Relaxed crystal structures

PbPrO (P4/nmm), relaxed in r2SCAN:
{"group": "P4/nmm", "origin": 2, "cell": {"a": 4.143, "c": 8.257}, "sites": [["Pb", "2c", 0.25, 0.25, 0.4188], ["Pr", "2c", 0.25, 0.25, 0.8604], ["O", "2a", 0.75, 0.25, 0]]}

PrRuSi (P4/nmm), relaxed in PBEsol:
{"group": "P4/nmm", "origin": 2, "cell": {"a": 4.183, "c": 6.976}, "sites": [["Pr", "2c", 0.25, 0.25, 0.6774], ["Si", "2c", 0.25, 0.25, 0.1709], ["Ru", "2a", 0.75, 0.25, 0]]}

PrFeSi (P4/nmm), no spin, relaxed in r2SCAN:
{"group": "P4/nmm", "origin": 2, "cell": {"a": 4.057, "c": 7.118}, "sites": [["Pr", "2c", 0.25, 0.25, 0.6909], ["Si", "2c", 0.25, 0.25, 0.1533], ["Fe", "2a", 0.75, 0.25, 0]]}

PrOsSi (P4/nmm), relaxed in r2SCAN:
{"group": "P4/nmm", "origin": 2, "cell": {"a": 4.22, "c": 7.139}, "sites": [["Pr", "2c", 0.25, 0.25, 0.6806], ["Si", "2c", 0.25, 0.25, 0.1681], ["Os", "2a", 0.75, 0.25, 0]]}

PrRuGe (P4/nmm), relaxed in r2SCAN:
{"group": "P4/nmm", "origin": 2, "cell": {"a": 4.312, "c": 6.959}, "sites": [["Pr", "2c", 0.25, 0.25, 0.6877], ["Ge", "2c", 0.25, 0.25, 0.1856], ["Ru", "2a", 0.75, 0.25, 0]]}

PrRhSi (P4/nmm), relaxed in r2SCAN:
{"group": "P4/nmm", "origin": 2, "cell": {"a": 4.054, "c": 7.752}, "sites": [["Pr", "2c", 0.25, 0.25, 0.6841], ["Si", "2c", 0.25, 0.25, 0.1711], ["Rh", "2a", 0.75, 0.25, 0]]}

PrIrSi (P4/nmm), relaxed in r2SCAN:
{"group": "P4/nmm", "origin": 2, "cell": {"a": 4.074, "c": 7.687}, "sites": [["Pr", "2c", 0.25, 0.25, 0.6837], ["Si", "2c", 0.25, 0.25, 0.1733], ["Ir", "2a", 0.75, 0.25, 0]]}

PrIrGe (P4/nmm), relaxed in r2SCAN:
{"group": "P4/nmm", "origin": 2, "cell": {"a": 4.179, "c": 7.377}, "sites": [["Pr", "2c", 0.25, 0.25, 0.6846], ["Ge", "2c", 0.25, 0.25, 0.1972], ["Ir", "2a", 0.75, 0.25, 0]]}

PrOsSi (Pnma), relaxed in r2SCAN:
{"group": "Pnma", "cell": {"a": 7.363, "b": 4.493, "c": 6.968}, "sites": [["Pr", "4c", -0.0247, 0.25, 0.6733], ["Os", "4c", 0.1442, 0.25, 0.0733], ["Si", "4c", 0.3159, 0.25, 0.3886]]}

PrOsSi (I41md), relaxed in r2SCAN:
{"group": "I4_1md", "cell": {"a": 4.287, "c": 13.904}, "sites": [["Pr", "4a", 0, 0, 0], ["Os", "4a", 0, 0, 0.4126], ["Si", "4a", 0, 0, 0.5827]]}

PrIrSi (I41md), relaxed in r2SCAN:
{"group": "I4_1md", "cell": {"a": 4.291, "c": 13.88}, "sites": [["Pr", "4a", 0, 0, 0], ["Ir", "4a", 0, 0, 0.4099], ["Si", "4a", 0, 0, 0.5812]]}
